Relaxed structures from a DFT study of 2,2,6,6-tetramethyl-3,5-heptanedione (enol) adsorbed on amorphous HfO2 with 6.7 OH per nm²

They can include metastable forms and reference structures, such as a clean host or a free molecule. Learned potentials proposed many of the starting structures, and made any amorphous part.

A slab (C11H48Hf56O128), relaxed in r2SCAN+rVV10 with the first 98 atoms held:
243
Lattice="15.2472 0 0 -0.319 15.6743 0 0 0 37" pbc="T T F"
H 7.604 2.005 5
H -0.179 9.842 5
O 8.225 2.324 5.655
O 0.442 10.161 5.655
H 1.45 0.731 6.021
H 4.524 0.803 6.006
H 8.914 8.568 6.021
H 11.988 8.641 6.006
O 8.821 7.727 6.479
O 1.038 15.564 6.479
O 3.826 1.022 6.627
O 11.291 8.86 6.627
H 10.919 1.131 6.691
H 3.136 8.968 6.691
O 7.547 5.319 6.869
O -0.236 13.156 6.869
O 5.129 7.232 7.066
O 12.593 15.069 7.066
Hf 7.816 3.453 7.209
H 10.625 4.383 7.22
Hf 0.033 11.29 7.209
H 2.842 12.22 7.22
O 5.897 3.012 7.3
O 10.089 3.586 7.311
O 13.361 10.85 7.3
O 2.306 11.423 7.311
O 10.721 0.922 7.61
Hf 7.031 7.106 7.559
O 2.938 8.759 7.61
Hf 14.495 14.944 7.559
O 2.511 3.734 7.75
O 9.975 11.571 7.75
O 11.856 6.194 7.916
Hf 10.344 7.409 7.914
O 4.073 14.031 7.916
Hf 2.561 15.247 7.914
Hf 4.123 2.649 7.981
H 1.353 7.215 7.958
Hf 11.587 10.486 7.981
H 8.817 15.052 7.958
O 14.827 1.235 8.287
O 7.044 9.072 8.287
O 0.89 6.638 8.578
O 8.354 14.475 8.578
O 14.596 4.25 8.751
Hf 4.214 7.455 8.782
O 6.813 12.088 8.751
Hf 11.678 15.292 8.782
O 8.764 6.704 8.932
O 0.981 14.541 8.932
Hf 10.463 2.474 9.042
Hf 2.68 10.312 9.042
O 3.262 1.059 9.13
O 8.433 2.797 9.117
Hf 1.417 4.688 9.109
O 10.726 8.896 9.13
O 0.65 10.634 9.117
Hf 8.881 12.526 9.109
Hf 13.088 5.505 9.356
O 3.423 5.713 9.389
O 6.07 6.754 9.431
Hf 5.305 13.342 9.356
O 10.887 13.55 9.389
O 13.534 14.591 9.431
O 11.571 4.074 9.567
O 3.788 11.911 9.567
O 12.37 1.489 9.836
Hf 14.381 2.308 9.78
O 4.587 9.326 9.836
Hf 6.598 10.145 9.78
O 4.514 3.097 9.872
O 11.978 10.934 9.872
O 10.217 0.44 9.973
O 13.995 7.212 9.951
O 2.434 8.277 9.973
O 6.212 15.049 9.951
O 1.076 2.909 10.215
O 8.54 10.746 10.215
O 6.831 4.718 10.661
Hf 7.788 6.702 10.7
Hf 0.68 7.495 10.69
O 14.295 12.555 10.661
Hf 0.005 14.54 10.7
Hf 8.144 15.332 10.69
Hf 4.758 4.939 10.828
Hf 12.222 12.776 10.828
Hf 2.804 2.056 10.92
Hf 10.268 9.893 10.92
O 0.854 5.526 10.956
O 8.318 13.363 10.956
O 11.955 6.266 11.061
O 4.172 14.104 11.061
O 10.081 2.694 11.168
Hf 8.046 3.218 11.179
O 13.575 4.257 11.203
O 2.298 10.531 11.168
Hf 0.263 11.055 11.179
O 5.792 12.095 11.203
O 14.607 0.872 11.242
O 1.745 0.349 11.341
O 7.275 1.344 11.333
O 9.2 8.188 11.341
O 6.806 8.739 11.27
O 14.746 9.189 11.334
O 9.153 5.188 11.539
O 1.421 13.026 11.548
O 3.052 4.075 11.596
Hf 11.37 4.348 11.649
O 10.509 11.924 11.586
Hf 3.507 12.235 11.632
Hf 3.592 8.732 11.743
Hf 11.385 0.919 11.777
O 4.583 6.865 11.794
Hf 13.134 7.78 11.792
O 12.049 14.71 11.804
Hf 5.357 15.649 11.753
O 4.21 1.24 12.172
O 11.707 9.123 12.156
O 9.627 0.071 12.458
O 1.853 7.926 12.47
O 4.344 10.472 12.496
O 12.132 2.618 12.596
Hf 14.949 4.712 12.627
O 14.581 6.735 12.593
Hf 7.155 12.567 12.601
O 6.744 14.569 12.61
O 7.332 6.677 12.729
O 14.812 14.481 12.719
O 5.151 4.565 12.918
O 12.62 12.387 12.912
Hf 0.557 0.941 12.981
Hf 8.028 8.777 12.989
O 2.176 2.285 13.247
O 9.644 10.119 13.213
O 14.886 2.749 13.257
O 7.887 3.566 13.253
O 7.144 10.613 13.269
O 0.113 11.43 13.251
O 10.68 4.889 13.473
O 2.923 12.658 13.538
Hf 3.078 4.214 13.579
Hf 10.554 12.026 13.568
Hf 8.728 5.516 13.725
Hf 12.933 14.518 13.744
O 1.396 5.284 13.769
Hf 5.465 6.693 13.755
O 4.034 8.381 13.837
O 8.859 13.108 13.79
Hf 0.961 13.361 13.761
O 11.767 0.512 13.891
H 15.008 7.121 13.905
H 7.217 15.051 13.884
O 5.942 1.392 14.019
O 13.469 9.274 14.014
O 13.413 4.548 14.084
O 12.276 7.135 14.129
O 9.44 7.612 14.071
Hf 11.128 8.861 14.133
Hf 5.342 10.153 14.146
O 5.633 12.337 14.107
O 1.658 15.432 14.077
Hf 3.668 1.03 14.171
O 14.252 0.532 14.347
Hf 13.161 2.291 14.343
Hf 9.645 15.043 14.328
Hf 6.186 3.434 14.375
Hf 2.193 7.288 14.368
O 6.464 8.425 14.402
Hf 13.662 11.28 14.374
O 4.458 14.93 14.353
O 3.731 5.945 14.626
O 11.202 13.738 14.614
O 4.118 3.031 14.824
O 0.126 7.369 14.84
O 11.573 10.853 14.82
O 7.606 15.293 14.805
O 6.797 5.373 14.86
O 14.283 13.223 14.873
Hf 11.875 5.35 15.012
Hf 4.096 13.109 15.1
O 11.737 3.287 15.587
O 9.747 5.367 15.675
O 4.211 10.944 15.725
O 1.99 13.158 15.722
Hf 6.273 0.322 15.792
Hf 13.766 8.203 15.767
H 10.928 2.853 15.872
O 2.31 8.521 15.946
H 1.755 3.494 15.972
H 3.484 10.355 16.004
O 14.399 2.745 16.096
O 10.122 0.293 16.16
O 6.693 2.441 16.165
O 11.677 8.671 16.217
O 14.119 10.319 16.193
O 4.225 0.887 16.27
H 0.572 4.756 16.292
H 9.348 5.898 16.371
H 1.543 8.58 16.536
H 1.604 13.639 16.458
H 11.454 0.519 16.581
O 12.472 0.831 16.623
H 4.184 1.787 16.616
O 12.98 6.296 16.575
H 11.605 9.567 16.569
O 5.259 14.067 16.626
H 9.311 0.4 16.695
C 1.317 4.113 16.76
H 7.162 2.63 16.98
H 14.604 10.492 17.003
H 11.303 14.028 17.065
C 14.841 2.366 17.2
H 2.113 4.726 17.19
H 12.983 13.546 17.286
H 5.691 13.669 17.383
O 7.489 0.381 17.451
H 12.779 6.367 17.51
O 14.866 8.263 17.476
C 13.189 0.559 17.684
H 2.165 1.6 17.768
C 0.701 3.219 17.832
C 12.083 13.878 17.809
C 14.349 1.253 17.935
H -0.113 7.432 17.875
H 7.253 15.321 18.062
H 14.508 4.724 18.447
H 10.606 0.198 18.546
C 1.792 2.35 18.47
H 11.762 13.082 18.485
C 12.357 15.152 18.626
H 14.89 0.992 18.827
H 2.629 2.986 18.766
C 0.034 4.1 18.902
H 14.31 14.47 19.319
C 11.059 15.653 19.283
H 1.445 1.833 19.366
H 0.784 4.752 19.357
H 14.824 3.499 19.691
C 13.359 14.814 19.73
H 11.562 0.879 19.873
H 10.676 14.879 19.952
H 12.948 14.009 20.341
H 13.548 15.663 20.39

A slab (C11H48Hf56O128), relaxed in r2SCAN+rVV10 with the first 98 atoms held:
243
Lattice="15.2472 0 0 -0.319 15.6743 0 0 0 37" pbc="T T F"
H 7.604 2.005 5
H -0.179 9.842 5
O 8.225 2.324 5.655
O 0.442 10.161 5.655
H 1.45 0.731 6.021
H 4.524 0.803 6.006
H 8.914 8.568 6.021
H 11.988 8.641 6.006
O 8.821 7.727 6.479
O 1.038 15.564 6.479
O 3.826 1.022 6.627
O 11.291 8.86 6.627
H 10.919 1.131 6.691
H 3.136 8.968 6.691
O 7.547 5.319 6.869
O -0.236 13.156 6.869
O 5.129 7.232 7.066
O 12.593 15.069 7.066
Hf 7.816 3.453 7.209
H 10.625 4.383 7.22
Hf 0.033 11.29 7.209
H 2.842 12.22 7.22
O 5.897 3.012 7.3
O 10.089 3.586 7.311
O 13.361 10.85 7.3
O 2.306 11.423 7.311
O 10.721 0.922 7.61
Hf 7.031 7.106 7.559
O 2.938 8.759 7.61
Hf 14.495 14.944 7.559
O 2.511 3.734 7.75
O 9.975 11.571 7.75
O 11.856 6.194 7.916
Hf 10.344 7.409 7.914
O 4.073 14.031 7.916
Hf 2.561 15.247 7.914
Hf 4.123 2.649 7.981
H 1.353 7.215 7.958
Hf 11.587 10.486 7.981
H 8.817 15.052 7.958
O 14.827 1.235 8.287
O 7.044 9.072 8.287
O 0.89 6.638 8.578
O 8.354 14.475 8.578
O 14.596 4.25 8.751
Hf 4.214 7.455 8.782
O 6.813 12.088 8.751
Hf 11.678 15.292 8.782
O 8.764 6.704 8.932
O 0.981 14.541 8.932
Hf 10.463 2.474 9.042
Hf 2.68 10.312 9.042
O 3.262 1.059 9.13
O 8.433 2.797 9.117
Hf 1.417 4.688 9.109
O 10.726 8.896 9.13
O 0.65 10.634 9.117
Hf 8.881 12.526 9.109
Hf 13.088 5.505 9.356
O 3.423 5.713 9.389
O 6.07 6.754 9.431
Hf 5.305 13.342 9.356
O 10.887 13.55 9.389
O 13.534 14.591 9.431
O 11.571 4.074 9.567
O 3.788 11.911 9.567
O 12.37 1.489 9.836
Hf 14.381 2.308 9.78
O 4.587 9.326 9.836
Hf 6.598 10.145 9.78
O 4.514 3.097 9.872
O 11.978 10.934 9.872
O 10.217 0.44 9.973
O 13.995 7.212 9.951
O 2.434 8.277 9.973
O 6.212 15.049 9.951
O 1.076 2.909 10.215
O 8.54 10.746 10.215
O 6.831 4.718 10.661
Hf 7.788 6.702 10.7
Hf 0.68 7.495 10.69
O 14.295 12.555 10.661
Hf 0.005 14.54 10.7
Hf 8.144 15.332 10.69
Hf 4.758 4.939 10.828
Hf 12.222 12.776 10.828
Hf 2.804 2.056 10.92
Hf 10.268 9.893 10.92
O 0.854 5.526 10.956
O 8.318 13.363 10.956
O 11.955 6.266 11.061
O 4.172 14.104 11.061
O 10.081 2.694 11.168
Hf 8.046 3.218 11.179
O 13.575 4.257 11.203
O 2.298 10.531 11.168
Hf 0.263 11.055 11.179
O 5.792 12.095 11.203
O 6.823 8.71 11.243
O 1.732 0.351 11.337
O 14.59 0.895 11.267
O 7.278 1.348 11.327
O 9.212 8.18 11.333
O 14.742 9.183 11.332
O 9.197 5.182 11.549
O 1.39 13.023 11.548
O 3.047 4.082 11.593
Hf 11.306 4.391 11.633
O 10.511 11.916 11.591
Hf 3.557 12.205 11.644
Hf 11.371 0.89 11.745
O 4.582 6.871 11.789
Hf 13.142 7.805 11.762
Hf 3.601 8.754 11.771
O 12.046 14.702 11.792
Hf 5.355 15.639 11.764
O 4.213 1.247 12.16
O 11.68 9.081 12.164
O 9.626 0.077 12.468
O 12.132 2.624 12.491
O 1.853 7.924 12.475
Hf 14.95 4.733 12.61
O 14.537 6.732 12.609
O 4.359 10.47 12.567
Hf 7.164 12.567 12.612
O 6.757 14.571 12.603
O 7.348 6.643 12.717
O 14.799 14.504 12.728
O 5.147 4.566 12.915
O 12.609 12.399 12.917
Hf 0.568 0.937 12.99
Hf 8.035 8.769 12.971
O 2.18 2.281 13.228
O 7.881 3.571 13.246
O 9.646 10.113 13.233
O 7.143 10.602 13.235
O 14.925 2.771 13.266
O 0.096 11.409 13.251
O 10.694 4.798 13.533
O 2.917 12.704 13.501
Hf 3.072 4.215 13.579
Hf 10.537 12.047 13.575
Hf 5.459 6.677 13.728
Hf 0.952 13.354 13.739
O 11.805 0.541 13.839
O 1.382 5.276 13.801
Hf 8.734 5.504 13.753
O 8.846 13.111 13.777
Hf 12.931 14.528 13.751
H 14.992 7.147 13.932
O 4.038 8.367 13.865
H 7.208 14.991 13.912
O 5.946 1.404 14.009
O 13.401 9.233 14.022
Hf 13.126 2.315 14.144
O 13.409 4.497 14.098
O 9.437 7.586 14.071
O 5.655 12.35 14.133
O 1.652 15.433 14.067
Hf 3.665 1.025 14.16
Hf 11.127 8.86 14.163
O 12.238 7.085 14.314
O 6.483 8.383 14.336
Hf 5.408 10.16 14.26
O 4.46 14.936 14.299
O 14.243 0.584 14.397
Hf 6.182 3.427 14.376
Hf 2.192 7.293 14.378
Hf 13.645 11.268 14.376
Hf 9.644 15.119 14.373
O 3.728 5.939 14.627
O 11.189 13.78 14.617
O 4.104 3.033 14.819
O 11.564 10.867 14.823
O 7.581 15.24 14.835
O 6.813 5.371 14.859
O 0.115 7.4 14.851
O 14.256 13.213 14.863
Hf 11.872 5.274 15.088
Hf 4.079 13.113 15.082
O 4.026 10.994 15.628
O 11.993 3.109 15.721
O 9.766 5.314 15.712
O 1.96 13.166 15.691
Hf 6.254 0.323 15.788
Hf 13.718 8.161 15.802
H 3.276 10.408 15.843
O 10.089 0.653 15.971
H 11.267 2.524 16.008
O 2.281 8.532 15.953
H 7.829 12 16.1
O 4.195 0.872 16.246
O 6.653 2.453 16.173
H 7.634 7.601 16.241
O 14.105 10.293 16.181
O 6.785 10.518 16.2
H 5.156 8.374 16.276
O 11.647 8.7 16.255
H 9.382 5.797 16.449
H 1.561 13.648 16.42
H 9.295 0.748 16.519
H 1.497 8.586 16.52
H 4.138 1.761 16.617
O 12.996 6.238 16.621
H 11.585 9.594 16.612
O 8.527 12.504 16.586
O 5.21 14.076 16.611
H 11.143 12.986 16.787
H 7.143 2.619 16.982
H 14.6 10.467 16.985
C 7.607 7.617 17.33
C 7.195 10.029 17.289
C 5.223 8.449 17.358
O 7.379 0.41 17.477
H 13.302 5.946 17.481
O 14.846 8.256 17.491
H 5.487 13.818 17.491
H 11.601 11.501 17.631
H 7.251 6.643 17.676
H 8.62 7.784 17.708
H 4.533 9.227 17.686
C 8.838 11.845 17.691
H 4.873 7.494 17.755
C 6.647 8.712 17.84
C 11.23 12.519 17.767
H 9.409 14.537 17.826
H 7.385 15.294 17.912
H -0.097 7.484 17.97
C 8.231 10.666 18.035
H 11.973 13.072 18.347
C 9.896 12.528 18.531
C 9.464 13.984 18.764
H 8.545 10.202 18.952
H 8.499 14.029 19.278
C 6.633 8.69 19.376
H 10.201 14.482 19.398
H 6.12 7.784 19.703
H 7.634 8.664 19.809
H 6.097 9.547 19.788
H 10.452 10.816 19.768
C 10.089 11.839 19.881
H 9.167 11.822 20.467
H 10.839 12.39 20.451

A slab (C11H48Hf56O128), relaxed in r2SCAN+rVV10 with the first 98 atoms held:
243
Lattice="15.2472 0 0 -0.319 15.6743 0 0 0 37" pbc="T T F"
H 7.604 2.005 5
H -0.179 9.842 5
O 8.225 2.324 5.655
O 0.442 10.161 5.655
H 1.45 0.731 6.021
H 4.524 0.803 6.006
H 8.914 8.568 6.021
H 11.988 8.641 6.006
O 8.821 7.727 6.479
O 1.038 15.564 6.479
O 3.826 1.022 6.627
O 11.291 8.86 6.627
H 10.919 1.131 6.691
H 3.136 8.968 6.691
O 7.547 5.319 6.869
O -0.236 13.156 6.869
O 5.129 7.232 7.066
O 12.593 15.069 7.066
Hf 7.816 3.453 7.209
H 10.625 4.383 7.22
Hf 0.033 11.29 7.209
H 2.842 12.22 7.22
O 5.897 3.012 7.3
O 10.089 3.586 7.311
O 13.361 10.85 7.3
O 2.306 11.423 7.311
O 10.721 0.922 7.61
Hf 7.031 7.106 7.559
O 2.938 8.759 7.61
Hf 14.495 14.944 7.559
O 2.511 3.734 7.75
O 9.975 11.571 7.75
O 11.856 6.194 7.916
Hf 10.344 7.409 7.914
O 4.073 14.031 7.916
Hf 2.561 15.247 7.914
Hf 4.123 2.649 7.981
H 1.353 7.215 7.958
Hf 11.587 10.486 7.981
H 8.817 15.052 7.958
O 14.827 1.235 8.287
O 7.044 9.072 8.287
O 0.89 6.638 8.578
O 8.354 14.475 8.578
O 14.596 4.25 8.751
Hf 4.214 7.455 8.782
O 6.813 12.088 8.751
Hf 11.678 15.292 8.782
O 8.764 6.704 8.932
O 0.981 14.541 8.932
Hf 10.463 2.474 9.042
Hf 2.68 10.312 9.042
O 3.262 1.059 9.13
O 8.433 2.797 9.117
Hf 1.417 4.688 9.109
O 10.726 8.896 9.13
O 0.65 10.634 9.117
Hf 8.881 12.526 9.109
Hf 13.088 5.505 9.356
O 3.423 5.713 9.389
O 6.07 6.754 9.431
Hf 5.305 13.342 9.356
O 10.887 13.55 9.389
O 13.534 14.591 9.431
O 11.571 4.074 9.567
O 3.788 11.911 9.567
O 12.37 1.489 9.836
Hf 14.381 2.308 9.78
O 4.587 9.326 9.836
Hf 6.598 10.145 9.78
O 4.514 3.097 9.872
O 11.978 10.934 9.872
O 10.217 0.44 9.973
O 13.995 7.212 9.951
O 2.434 8.277 9.973
O 6.212 15.049 9.951
O 1.076 2.909 10.215
O 8.54 10.746 10.215
O 6.831 4.718 10.661
Hf 7.788 6.702 10.7
Hf 0.68 7.495 10.69
O 14.295 12.555 10.661
Hf 0.005 14.54 10.7
Hf 8.144 15.332 10.69
Hf 4.758 4.939 10.828
Hf 12.222 12.776 10.828
Hf 2.804 2.056 10.92
Hf 10.268 9.893 10.92
O 0.854 5.526 10.956
O 8.318 13.363 10.956
O 11.955 6.266 11.061
O 4.172 14.104 11.061
O 10.081 2.694 11.168
Hf 8.046 3.218 11.179
O 13.575 4.257 11.203
O 2.298 10.531 11.168
Hf 0.263 11.055 11.179
O 5.792 12.095 11.203
O 1.735 0.349 11.337
O 14.595 0.889 11.264
O 7.276 1.346 11.329
O 9.197 8.188 11.335
O 6.808 8.731 11.271
O 14.743 9.185 11.33
O 9.19 5.189 11.545
O 3.046 4.078 11.594
Hf 11.312 4.389 11.632
O 10.512 11.917 11.593
Hf 3.525 12.228 11.633
O 1.408 13.028 11.55
Hf 11.37 0.888 11.746
Hf 3.593 8.729 11.743
O 4.588 6.864 11.788
Hf 13.142 7.8 11.774
O 12.048 14.702 11.793
Hf 5.361 15.643 11.765
O 4.211 1.239 12.16
O 11.682 9.084 12.159
O 9.623 0.079 12.468
O 12.138 2.619 12.485
O 1.853 7.913 12.469
O 4.351 10.463 12.497
Hf 14.949 4.732 12.614
O 14.555 6.736 12.604
Hf 7.172 12.567 12.606
O 6.75 14.562 12.61
O 7.349 6.66 12.73
O 14.805 14.497 12.728
O 5.151 4.559 12.911
O 12.614 12.403 12.917
Hf 0.571 0.931 12.992
Hf 8.042 8.768 12.996
O 2.185 2.274 13.237
O 7.887 3.567 13.242
O 9.652 10.114 13.23
O 0.099 11.41 13.244
O 14.931 2.768 13.264
O 7.15 10.605 13.271
O 10.692 4.785 13.524
O 2.909 12.631 13.531
Hf 3.079 4.209 13.579
Hf 10.546 12.048 13.578
Hf 5.476 6.686 13.741
O 11.806 0.54 13.838
O 1.39 5.272 13.804
Hf 8.747 5.509 13.767
O 4.038 8.375 13.835
O 8.856 13.119 13.777
Hf 0.95 13.346 13.757
Hf 12.932 14.525 13.753
H 15.016 7.162 13.912
H 7.214 14.983 13.925
O 5.939 1.381 14.006
O 13.416 9.233 14.009
Hf 13.128 2.32 14.142
O 13.402 4.497 14.082
O 9.45 7.586 14.062
Hf 5.353 10.145 14.148
O 5.633 12.329 14.104
O 1.659 15.419 14.068
Hf 3.669 1.022 14.163
Hf 11.138 8.863 14.163
O 12.25 7.081 14.268
O 4.452 14.917 14.314
O 14.244 0.583 14.393
Hf 6.189 3.413 14.362
Hf 2.203 7.285 14.376
O 6.471 8.412 14.403
Hf 13.649 11.261 14.377
Hf 9.658 15.121 14.377
O 3.742 5.938 14.616
O 11.198 13.776 14.625
O 4.112 3.027 14.821
O 0.141 7.415 14.833
O 11.579 10.864 14.819
O 7.586 15.232 14.845
O 6.807 5.362 14.856
O 14.279 13.209 14.86
Hf 11.862 5.286 15.082
Hf 4.089 13.108 15.085
O 11.996 3.121 15.713
O 9.774 5.337 15.699
O 4.23 10.938 15.735
O 1.984 13.143 15.709
Hf 6.261 0.311 15.801
Hf 13.744 8.161 15.794
O 10.096 0.637 15.979
H 11.271 2.543 16.014
O 2.343 8.483 15.979
H 3.504 10.35 16.019
H 7.463 12.025 16.002
O 4.203 0.864 16.249
O 6.683 2.437 16.15
O 11.685 8.66 16.234
O 14.146 10.284 16.165
H 9.203 11.991 16.326
H 9.375 5.872 16.408
H 1.562 8.554 16.549
H 1.597 13.611 16.454
H 9.325 0.697 16.563
H 4.144 1.749 16.627
O 13.035 6.228 16.588
O 5.22 14.064 16.612
H 5.347 6.353 16.719
H 11.531 9.507 16.668
C 8.228 12.224 16.755
H 7.143 2.63 16.971
H 9.177 8.589 16.993
O 9.197 9.614 17.048
H 14.616 10.466 16.982
H 8.203 13.296 16.972
H 7.333 4.957 17.227
O 8.568 7.249 17.331
H 5.618 13.689 17.399
O 7.367 0.407 17.501
H 13.269 5.971 17.481
O 14.865 8.248 17.485
C 8.106 9.943 17.715
C 5.23 6.628 17.766
H 4.79 7.625 17.818
C 7.517 7.592 17.925
H -0.101 7.47 17.97
C 8.012 11.415 18.038
H 5.835 11.55 18.006
C 7.216 8.978 18.115
H 7.245 15.349 18.087
H 4.524 5.924 18.215
C 7.177 5.145 18.29
C 6.579 6.535 18.496
H 6.319 9.262 18.639
H 10.119 11.5 18.589
H 6.488 4.395 18.686
C 6.671 11.773 18.674
H 8.133 5.042 18.807
H 6.667 12.841 18.916
C 9.149 11.734 19.027
H 9.131 12.8 19.268
H 6.512 11.243 19.615
C 6.377 6.793 19.997
H 9.037 11.168 19.954
H 5.868 7.739 20.187
H 5.762 5.993 20.416
H 7.33 6.803 20.529

A slab (C11H48Hf56O128), relaxed in r2SCAN+rVV10 with the first 98 atoms held:
243
Lattice="15.2472 0 0 -0.319 15.6743 0 0 0 37" pbc="T T F"
H 7.604 2.005 5
H -0.179 9.842 5
O 8.225 2.324 5.655
O 0.442 10.161 5.655
H 1.45 0.731 6.021
H 4.524 0.803 6.006
H 8.914 8.568 6.021
H 11.988 8.641 6.006
O 8.821 7.727 6.479
O 1.038 15.564 6.479
O 3.826 1.022 6.627
O 11.291 8.86 6.627
H 10.919 1.131 6.691
H 3.136 8.968 6.691
O 7.547 5.319 6.869
O -0.236 13.156 6.869
O 5.129 7.232 7.066
O 12.593 15.069 7.066
Hf 7.816 3.453 7.209
H 10.625 4.383 7.22
Hf 0.033 11.29 7.209
H 2.842 12.22 7.22
O 5.897 3.012 7.3
O 10.089 3.586 7.311
O 13.361 10.85 7.3
O 2.306 11.423 7.311
O 10.721 0.922 7.61
Hf 7.031 7.106 7.559
O 2.938 8.759 7.61
Hf 14.495 14.944 7.559
O 2.511 3.734 7.75
O 9.975 11.571 7.75
O 11.856 6.194 7.916
Hf 10.344 7.409 7.914
O 4.073 14.031 7.916
Hf 2.561 15.247 7.914
Hf 4.123 2.649 7.981
H 1.353 7.215 7.958
Hf 11.587 10.486 7.981
H 8.817 15.052 7.958
O 14.827 1.235 8.287
O 7.044 9.072 8.287
O 0.89 6.638 8.578
O 8.354 14.475 8.578
O 14.596 4.25 8.751
Hf 4.214 7.455 8.782
O 6.813 12.088 8.751
Hf 11.678 15.292 8.782
O 8.764 6.704 8.932
O 0.981 14.541 8.932
Hf 10.463 2.474 9.042
Hf 2.68 10.312 9.042
O 3.262 1.059 9.13
O 8.433 2.797 9.117
Hf 1.417 4.688 9.109
O 10.726 8.896 9.13
O 0.65 10.634 9.117
Hf 8.881 12.526 9.109
Hf 13.088 5.505 9.356
O 3.423 5.713 9.389
O 6.07 6.754 9.431
Hf 5.305 13.342 9.356
O 10.887 13.55 9.389
O 13.534 14.591 9.431
O 11.571 4.074 9.567
O 3.788 11.911 9.567
O 12.37 1.489 9.836
Hf 14.381 2.308 9.78
O 4.587 9.326 9.836
Hf 6.598 10.145 9.78
O 4.514 3.097 9.872
O 11.978 10.934 9.872
O 10.217 0.44 9.973
O 13.995 7.212 9.951
O 2.434 8.277 9.973
O 6.212 15.049 9.951
O 1.076 2.909 10.215
O 8.54 10.746 10.215
O 6.831 4.718 10.661
Hf 7.788 6.702 10.7
Hf 0.68 7.495 10.69
O 14.295 12.555 10.661
Hf 0.005 14.54 10.7
Hf 8.144 15.332 10.69
Hf 4.758 4.939 10.828
Hf 12.222 12.776 10.828
Hf 2.804 2.056 10.92
Hf 10.268 9.893 10.92
O 0.854 5.526 10.956
O 8.318 13.363 10.956
O 11.955 6.266 11.061
O 4.172 14.104 11.061
O 10.081 2.694 11.168
Hf 8.046 3.218 11.179
O 13.575 4.257 11.203
O 2.298 10.531 11.168
Hf 0.263 11.055 11.179
O 5.792 12.095 11.203
O 1.75 0.346 11.338
O 14.614 0.886 11.253
O 7.284 1.348 11.333
O 9.2 8.184 11.335
O 6.809 8.73 11.267
O 14.745 9.185 11.331
O 3.049 4.084 11.593
Hf 11.326 4.378 11.634
O 9.187 5.192 11.552
O 10.504 11.922 11.575
Hf 3.523 12.229 11.633
O 1.414 13.027 11.552
Hf 3.594 8.733 11.744
Hf 11.341 0.863 11.777
O 4.587 6.87 11.79
Hf 13.143 7.793 11.777
O 12.067 14.716 11.799
Hf 5.348 15.642 11.752
O 4.222 1.261 12.164
O 11.697 9.097 12.153
O 12.133 2.599 12.507
O 1.853 7.917 12.469
O 4.35 10.47 12.498
O 9.318 15.668 12.491
Hf 14.962 4.731 12.607
O 14.566 6.735 12.601
Hf 7.172 12.58 12.601
O 6.753 14.577 12.583
O 7.343 6.667 12.728
O 14.819 14.5 12.727
O 5.148 4.578 12.919
O 12.627 12.372 12.888
Hf 0.575 0.94 12.982
Hf 8.034 8.774 12.987
O 2.182 2.286 13.226
O 9.65 10.107 13.208
O 0.112 11.42 13.25
O 14.922 2.77 13.27
O 7.876 3.581 13.25
O 7.152 10.614 13.26
O 10.691 4.792 13.523
O 2.926 12.656 13.532
Hf 3.074 4.224 13.579
Hf 10.545 12.038 13.554
Hf 8.738 5.513 13.749
Hf 12.943 14.537 13.75
O 1.385 5.278 13.806
Hf 5.47 6.704 13.75
O 4.038 8.387 13.835
O 8.861 13.122 13.76
Hf 0.965 13.354 13.755
H 7.24 15.116 13.82
O 11.763 0.533 13.902
H 15.011 7.152 13.92
O 5.942 1.433 14.019
O 13.44 9.251 14.013
O 13.412 4.512 14.067
O 9.447 7.591 14.065
Hf 11.136 8.861 14.142
Hf 5.356 10.168 14.147
O 5.644 12.35 14.098
O 1.659 15.437 14.075
Hf 3.669 1.038 14.162
Hf 13.124 2.323 14.163
O 12.263 7.103 14.217
O 4.469 14.943 14.269
O 14.24 0.592 14.362
Hf 6.175 3.458 14.379
Hf 2.2 7.302 14.378
O 6.47 8.431 14.399
Hf 13.647 11.273 14.362
O 11.233 13.736 14.544
Hf 9.657 15.04 14.469
O 3.736 5.954 14.621
O 7.598 15.362 14.746
O 4.096 3.043 14.825
O 0.134 7.41 14.84
O 11.571 10.854 14.804
O 6.818 5.39 14.863
O 14.277 13.225 14.855
Hf 11.888 5.318 15.051
Hf 4.113 13.144 15.08
O 12.017 3.198 15.726
O 9.786 5.337 15.701
O 4.227 10.976 15.718
O 2.003 13.176 15.711
Hf 6.295 0.37 15.773
Hf 13.755 8.195 15.794
O 9.967 1.069 15.959
H 11.229 2.707 16.012
O 2.323 8.533 15.95
H 3.497 10.398 16.009
H 9.223 10.962 15.993
H 7.926 12.172 15.98
O 4.222 0.872 16.243
O 6.617 2.497 16.201
O 11.674 8.68 16.221
O 14.109 10.322 16.181
H 9.411 5.837 16.43
H 10.729 0.664 16.493
H 9.144 0.97 16.508
H 1.552 8.606 16.532
H 1.62 13.652 16.453
O 9.365 14.139 16.463
H 4.15 1.758 16.617
O 13.027 6.27 16.574
H 11.599 9.566 16.595
C 8.471 11.467 16.608
O 5.272 14.124 16.587
H 14.619 15.526 16.626
O 12.108 0.021 16.85
H 7.14 2.7 16.98
H 14.573 10.516 16.999
H 7.782 10.701 16.975
H 14.338 13.052 17.227
O 7.633 0.443 17.323
C 9.975 13.364 17.285
H 13.306 5.979 17.442
H 5.575 13.832 17.449
O 14.877 8.289 17.479
C 12.097 14.692 17.541
H 7.772 15.288 17.506
C 14.687 0.106 17.658
H 14.213 1.088 17.651
C 9.133 12.178 17.796
C 11.259 13.568 17.768
H -0.062 7.52 17.962
H 10.794 10.794 18.054
H 7.408 13.449 18.104
H 0.363 0.171 18.239
C 14.173 13.374 18.257
C 13.451 14.727 18.28
H 11.653 12.816 18.43
C 9.93 11.162 18.612
C 8.03 12.768 18.687
H 13.627 12.594 18.79
H -0.104 13.482 18.752
H 9.296 10.306 18.851
H 7.393 11.97 19.076
H 8.448 13.319 19.533
H 10.29 11.583 19.552
C 13.135 15.122 19.733
H 12.944 0.413 19.771
H 12.499 14.38 20.219
H 14.065 15.202 20.302
